Relaxed structures: β-Al0.5In0.25Ga1.25O3/β-Al1.25In0.5Ga0.25O3 on β-Ga2O3(010)

Each layer is strained to the substrate's lattice, and an alloy is one ordered cell. In a superlattice, the layers' middles were held while the interfaces relaxed.

A superlattice of the two layers (Al25Ga20In11O84), relaxed in r2SCAN:
140
Lattice="5.809 0 0 -2.9251 11.8998 0 0 0 21.4531" pbc="T T T"
O 2.859 6.166 0.04
In -0.069 7.89 0.043
O 0.144 10.046 0.006
O 4.306 0.015 1.527
Al 1.299 1.749 1.519
O 1.462 3.715 1.524
O 4.327 3.89 1.511
Ga 0.023 4.868 1.507
Al 1.542 10.104 1.519
O -1.462 11.811 1.476
Ga 2.899 7.16 1.593
O 1.367 8.18 1.612
O -1.33 8.025 1.687
O 0.084 5.95 3.017
Ga -1.485 10.824 3.037
Ga 4.331 1.001 3.066
O 0.177 1.798 3.052
O 2.673 1.869 3.061
In 2.961 4.015 3.057
O 2.84 6.126 3.094
Ga -0.046 7.936 3.102
O 0.158 9.917 3.069
O 2.67 10.012 3.061
Al 1.295 1.771 4.582
O 1.455 3.748 4.582
O 4.354 3.93 4.582
Ga 0.035 4.939 4.582
Ga 2.918 7.194 4.582
O -1.253 7.994 4.582
O 1.321 8.135 4.582
Al 1.508 10.041 4.582
O -1.465 11.826 4.582
O 1.372 11.865 4.582
Ga 4.323 0.992 6.109
O 0.168 1.797 6.109
O 2.676 1.886 6.109
In 2.962 4.047 6.109
O 0.102 5.971 6.109
O 2.878 6.172 6.109
Ga -0.058 7.922 6.109
O 0.15 9.896 6.109
O 2.669 9.965 6.109
Ga -1.497 10.806 6.109
Al 1.292 1.77 7.634
O 1.453 3.749 7.639
O 4.357 3.945 7.638
Ga 2.923 7.187 7.626
O -1.243 7.97 7.622
O 1.33 8.138 7.641
Al 1.51 10.064 7.648
O -1.462 11.831 7.637
O 1.368 11.884 7.641
Ga 0.04 4.957 7.674
O 2.842 6.131 9.122
Ga -0.036 7.927 9.121
Ga 4.33 0.995 9.179
O 0.178 1.79 9.174
O 2.677 1.877 9.173
In 2.962 4.018 9.169
O 0.159 9.925 9.153
O 2.664 10.041 9.168
Ga -1.483 10.833 9.186
O 0.097 5.916 9.272
O -1.324 8.028 10.533
Ga 2.905 7.158 10.63
O 1.374 8.186 10.608
Al 1.295 1.753 10.713
O 1.42 3.736 10.702
O 4.356 3.975 10.698
Al 0.034 4.854 10.716
Al 1.539 10.119 10.715
O 4.31 0.045 10.754
O -1.454 11.813 10.75
Al 4.334 1.003 12.244
O 0.142 1.759 12.237
O 2.731 1.861 12.222
In 2.947 4.018 12.224
O 2.85 6.166 12.188
In -0.055 7.863 12.178
O 0.145 10.036 12.222
O 2.724 10.094 12.231
Al -1.471 10.869 12.248
O 0.098 5.716 12.274
O 4.318 0.106 13.768
Al 1.289 1.728 13.765
O 1.423 3.688 13.767
O 4.324 3.93 13.768
Al 0.018 4.776 13.781
Ga 2.884 7.124 13.757
O -1.392 8.048 13.751
O 1.417 8.229 13.753
Al 1.566 10.169 13.773
O -1.449 11.788 13.765
Al 4.338 1 15.303
O 0.151 1.743 15.303
O 2.725 1.835 15.303
In 2.935 3.978 15.303
O 0.078 5.701 15.303
O 2.804 6.117 15.303
In -0.027 7.884 15.303
O 0.157 10.068 15.303
O 2.72 10.161 15.303
Al -1.46 10.895 15.303
O 4.319 0.119 16.841
Al 1.289 1.72 16.841
O 1.415 3.685 16.841
O 4.324 3.931 16.841
Al 0.015 4.78 16.841
Ga 2.889 7.115 16.841
O -1.395 8.045 16.841
O 1.436 8.24 16.841
Al 1.572 10.192 16.841
O -1.445 11.788 16.841
Al 4.34 1.008 18.364
O 0.152 1.751 18.373
O 2.725 1.838 18.38
In 2.935 3.991 18.37
O 0.074 5.71 18.352
O 2.81 6.13 18.393
In -0.037 7.881 18.387
O 0.157 10.058 18.364
O 2.729 10.135 18.365
Al -1.459 10.881 18.37
O 4.321 0.068 19.857
Al 1.305 1.728 19.899
O 1.422 3.703 19.891
O 4.327 3.924 19.902
Al 0.015 4.776 19.869
Ga 2.881 7.135 19.933
O -1.408 8.079 19.926
O 1.412 8.233 19.927
Al 1.577 10.154 19.896
O -1.454 11.783 19.904
O 0.097 5.764 21.336
Ga 4.331 1.01 21.435
O 0.182 1.795 21.435
O 2.672 1.873 21.433
In 2.936 4.024 21.432
O 2.722 10.093 21.448
Al -1.474 10.873 21.427
